Relaxed crystal structures

SrSi2 (P6/mmm), relaxed in PBE:
{"group": "P6/mmm", "cell": {"a": 4.143, "c": 4.641}, "sites": [["Sr", "1a", 0, 0, 0], ["Si", "2d", "1/3", "2/3", 0.5]]}

SrGa3Si (I4mm), relaxed in PBE:
{"group": "I4mm", "cell": {"a": 4.59, "c": 10.139}, "sites": [["Sr", "2a", 0, 0, 0], ["Ga", "4b", 0, 0.5, 0.2464], ["Ga", "2a", 0, 0, 0.3777], ["Si", "2a", 0, 0, 0.6235]]}

SrIr2Si2 (I4/mmm), relaxed in PBE:
{"group": "I4/mmm", "cell": {"a": 4.151, "c": 10.464}, "sites": [["Sr", "2a", 0, 0, 0], ["Ir", "4d", 0, 0.5, 0.25], ["Si", "4e", 0, 0, 0.3682]]}

Sr2GaSi3 (P-6m2), relaxed in r2SCAN:
{"group": "P-6m2", "cell": {"a": 4.15, "c": 9.365}, "sites": [["Sr", "2g", 0, 0, 0.2428], ["Si", "1c", "1/3", "2/3", 0], ["Si", "1e", "2/3", "1/3", 0], ["Ga", "1d", "1/3", "2/3", 0.5], ["Si", "1f", "2/3", "1/3", 0.5]]}

SrNi2Si2 (I4/mmm), relaxed in PBE:
{"group": "I4/mmm", "cell": {"a": 4.095, "c": 10.046}, "sites": [["Sr", "2a", 0, 0, 0], ["Ni", "4d", 0, 0.5, 0.25], ["Si", "4e", 0, 0, 0.3597]]}

SrPt2Si2 (I4/mmm), relaxed in PBE:
{"group": "I4/mmm", "cell": {"a": 4.332, "c": 10.056}, "sites": [["Sr", "2a", 0, 0, 0], ["Pt", "4d", 0, 0.5, 0.25], ["Si", "4e", 0, 0, 0.3708]]}
